Relaxed structures from a DFT study of a free-standing 0.43 nm diameter [110] nanowire of ZrN (Fm-3m); 4 atoms per repeat

They can include metastable forms, forms that only their symmetry keeps from distorting, and reference structures, such as a clean host or a free molecule. Many lattices were held, and may come from another functional.

A wire (2 N and 2 Zr atoms), relaxed in PBEsol:
4
Lattice="3.2402 0 0 0 13.8 0 0 -6.9 11.9512" pbc="T F F"
Zr 0 2.945 4.822
N 1.62 2.36 5.893
N 0 4.54 6.058
Zr 1.62 3.955 7.129

A wire (2 N and 2 Zr atoms), relaxed in r2SCAN:
4
Lattice="3.2402 0 0 0 13.8 0 0 -6.9 11.9512" pbc="T F F"
Zr 0 2.937 4.813
N 1.62 2.357 5.889
N 0 4.543 6.062
Zr 1.62 3.963 7.138

A wire (2 N and 2 Zr atoms, net moment 2 μB), relaxed in r2SCAN:
4
Lattice="3.2402 0 0 0 13.8 0 0 -6.9 11.9512" pbc="T F F"
Zr 0 2.951 4.804
N 1.62 2.357 5.908
N 0 4.543 6.043
Zr 1.62 3.949 7.147
